Relaxed point defects in V2Pd (Fmmm)

Each is one defect in a periodic cell, named by the atoms that it adds and removes. Nearby atoms may have rearranged, and its site needn't be the most stable one. Unless it was free, the lattice is the bulk crystal's, which may come from another functional.

One interstitial H atom (HPd4V8, net moment 0.1 μB), relaxed in r2SCAN with the lattice free:
13
Lattice="-3.4125 4.0297 -0.0108 -3.4125 -4.0298 0.0109 0.0001 10.0582 6.0462" pbc="T T T"
V -3.273 2.074 1.982
V -5.122 4.055 1.998
V -1.71 4.113 1.967
V -3.559 6.104 1.971
H -5.122 2.054 2.196
V -5.122 6.111 3.933
V -3.379 8.104 3.948
V -3.453 4.074 3.959
V -1.71 6.071 3.992
Pd -5.122 8.123 5.914
Pd -3.441 6.09 6.008
Pd -1.71 8.088 6.013
Pd -3.39 10.12 5.997
